Relaxed structures: GaP0.75Sb0.25/Al0.9375Ga0.0625As on AlAs0.625P0.375(001)

Each layer is strained to the substrate's lattice, and an alloy is one quasirandom cell.

Bulk GaP0.75Sb0.25, strained in its (001) plane (16 Ga, 12 P and 4 Sb atoms), relaxed in r2SCAN+rVV10:
32
Lattice="7.9055 0 0 0 7.9055 0 0 0 11.2117" pbc="T T T"
Ga 0.145 3.936 0.593
Ga 3.798 3.956 0.629
Ga 0.032 0.024 0.705
Ga 3.922 0.001 0.735
P 1.956 0.018 2.068
P 5.956 0.032 2.071
P 1.949 3.929 2.065
Sb 5.945 3.941 2.07
Ga 1.874 5.929 3.323
Ga 1.966 1.966 3.437
Ga 6.085 6.072 3.502
Ga 5.931 1.857 3.605
P 3.882 1.945 4.866
P 0.064 1.953 4.865
Sb 3.912 5.943 4.874
P 0.096 5.953 4.861
Ga 0.156 0.004 6.221
Ga 0.13 3.948 6.195
Ga 3.79 0.131 6.344
Ga 3.816 3.808 6.31
P 1.943 0.023 7.744
Sb 5.95 0.02 7.737
P 1.948 3.928 7.734
Sb 5.95 3.928 7.74
Ga 1.947 1.956 9.107
Ga 1.972 5.95 9.077
Ga 5.92 5.927 9.339
Ga 5.942 1.974 9.379
P 0.066 1.956 10.548
P 0.062 5.952 10.543
P 3.879 5.95 10.548
P 3.879 1.957 10.551

Bulk Al0.9375Ga0.0625As, strained in its (001) plane (Al0.9375Ga0.0625As), relaxed in r2SCAN+rVV10:
{"group": "P-4m2", "cell": {"a": 7.905, "c": 11.475}, "sites": [["Al", "1a", 0, 0, 0], ["Al", "1b", 0.5, 0.5, 0], ["Al", "1d", 0, 0, 0.5], ["Al", "2g", 0, 0.5, 0], ["Al", "2g", 0, 0.5, 0.4997], ["Al", "8l", 0.2499, 0.2502, 0.2501], ["As", "4j", 0, 0.2499, 0.375], ["As", "4j", 0, 0.2501, 0.8749], ["As", "4k", 0.2496, 0.5, 0.625], ["As", "4k", 0.25, 0.5, 0.125], ["Ga", "1c", 0.5, 0.5, 0.5]]}

A superlattice of the two layers (23 Al, 24 As, 25 Ga, 18 P and 6 Sb atoms), relaxed in r2SCAN:
96
Lattice="7.9055 0 0 0 7.9055 0 0 0 34.0414" pbc="T T T"
Ga 0.111 3.914 0.576
Ga 3.83 3.956 0.641
Ga 7.899 0.044 0.714
Ga 3.964 0.005 0.767
P 1.952 0.028 2.047
P 1.941 3.922 2.032
P 5.963 0.042 2.126
Sb 5.953 3.937 2.108
Ga 1.874 5.928 3.307
Ga 1.965 1.97 3.435
Ga 6.097 6.071 3.532
Ga 5.934 1.865 3.648
P 3.873 1.947 4.885
P 0.074 1.956 4.887
Sb 3.906 5.941 4.876
P 0.112 5.953 4.875
Ga 0.159 0.003 6.241
Ga 0.134 3.951 6.217
Ga 3.81 3.81 6.326
Ga 3.784 0.126 6.355
P 1.944 0.022 7.762
Sb 5.946 0.019 7.758
P 1.948 3.931 7.753
Sb 5.947 3.931 7.761
Ga 1.948 1.958 9.121
Ga 1.971 5.951 9.097
Ga 5.943 1.975 9.403
Ga 5.918 5.928 9.37
P 0.076 1.957 10.57
P 3.871 1.96 10.574
P 0.069 5.951 10.568
P 3.868 5.95 10.573
Ga 0.155 3.935 11.834
Ga 0.045 0.026 11.94
Ga 3.78 3.956 11.869
Ga 3.906 0.002 11.968
P 1.954 0.015 13.336
P 5.952 0.032 13.27
P 1.945 3.932 13.336
Sb 5.94 3.943 13.277
Ga 1.869 5.931 14.62
Ga 1.964 1.964 14.719
Ga 6.067 6.079 14.693
Ga 5.931 1.853 14.79
P 0.014 1.949 16.111
P 3.934 1.938 16.11
Sb 3.946 5.947 16.133
P 0.031 5.956 16.111
Al 7.902 3.945 17.429
Al 0.032 0.006 17.479
Al 3.924 0.141 17.624
Al 3.962 3.792 17.566
As 5.967 0.023 18.948
As 1.944 3.923 18.933
As 5.968 3.921 18.94
As 1.938 0.026 19.004
Al 1.94 1.992 20.427
Al 5.97 1.974 20.408
Al 1.976 5.911 20.369
Al 5.932 5.924 20.354
As 3.96 1.979 21.808
As 3.958 5.923 21.797
As 7.903 5.922 21.807
As 7.902 1.979 21.881
Al 3.957 3.954 23.246
Al 3.954 7.901 23.24
Al 7.905 3.97 23.273
Al 0.002 7.885 23.267
As 1.984 3.956 24.689
As 5.924 3.953 24.688
As 1.985 7.9 24.689
As 5.924 7.903 24.689
Al 1.979 1.977 26.121
Al 5.929 1.979 26.122
Al 1.981 5.927 26.124
Ga 5.927 5.925 26.124
As 3.956 1.984 27.556
As 7.904 1.984 27.556
As 0.002 5.923 27.557
As 3.953 5.923 27.556
Al 7.892 0.001 28.978
Al 0.002 3.954 29.005
Al 3.953 3.957 28.999
Al 3.968 7.902 28.971
As 1.983 3.962 30.446
As 5.925 3.961 30.44
As 1.983 7.899 30.373
As 5.924 7.9 30.429
Al 1.998 1.94 31.825
Al 5.913 1.975 31.858
Al 5.928 5.933 31.885
Al 1.977 5.97 31.854
As 0.018 1.94 33.223
As 3.941 1.947 33.301
As 0.014 5.965 33.299
As 3.937 5.966 33.308
